Relaxed crystal structures

LaMn7O12 (Im-3), relaxed in r2SCAN:
{"group": "Im-3", "cell": {"a": 7.457}, "sites": [["La", "2a", 0, 0, 0], ["Mn", "6b", 0, 0.5, 0.5], ["Mn", "8c", 0.25, 0.25, 0.25], ["O", "24g", 0, 0.176, 0.3093]]}

KMn7O12 (Im-3), relaxed in r2SCAN:
{"group": "Im-3", "cell": {"a": 7.336}, "sites": [["K", "2a", 0, 0, 0], ["Mn", "6b", 0, 0.5, 0.5], ["Mn", "8c", 0.25, 0.25, 0.25], ["O", "24g", 0, 0.185, 0.3147]]}

LaCr7O12 (Im-3), relaxed in r2SCAN:
{"group": "Im-3", "cell": {"a": 7.393}, "sites": [["La", "2a", 0, 0, 0], ["Cr", "6b", 0, 0.5, 0.5], ["Cr", "8c", 0.25, 0.25, 0.25], ["O", "24g", 0, 0.1819, 0.3095]]}

LiCm7O12 (R-3), relaxed in r2SCAN:
{"group": "R-3", "cell": {"a": 10.226, "c": 9.666}, "sites": [["Li", "3b", 0, 0, 0.5], ["Cm", "3a", 0, 0, 0], ["Cm", "18f", 0.1164, 0.4053, 0.0063], ["O", "18f", 0.2135, 0.0413, 0.1053], ["O", "18f", 0.1603, 0.461, 0.2694]]}

CrV7O12 (R3), relaxed in r2SCAN:
{"group": "R3", "cell": {"a": 4.949, "c": 27.994}, "sites": [["Cr", "3a", 0, 0, 0.0774], ["V", "3a", 0, 0, 0.1731], ["V", "3a", 0, 0, 0.3277], ["V", "3a", 0, 0, 0.4221], ["V", "3a", 0, 0, 0.5761], ["V", "3a", 0, 0, 0.6746], ["V", "3a", 0, 0, 0.8257], ["V", "3a", 0, 0, 0.9243], ["O", "9b", 0.6886, 0.0007, 0.125], ["O", "9b", 0.3176, 0.0035, 0.3753], ["O", "9b", 0.6894, 0.0002, 0.6245], ["O", "9b", 0.3123, 0.0003, 0.8748]]}

KCr7O12 (R-3), relaxed in r2SCAN:
{"group": "R-3", "cell": {"a": 10.593, "c": 6.024}, "sites": [["K", "3a", 0, 0, 0], ["Cr", "3b", 0, 0, 0.5], ["Cr", "9d", 0.5, 0, 0.5], ["Cr", "9e", 0.5, 0, 0], ["O", "18f", 0.0286, 0.1888, 0.6323], ["O", "18f", 0.037, 0.2537, 0.0906]]}
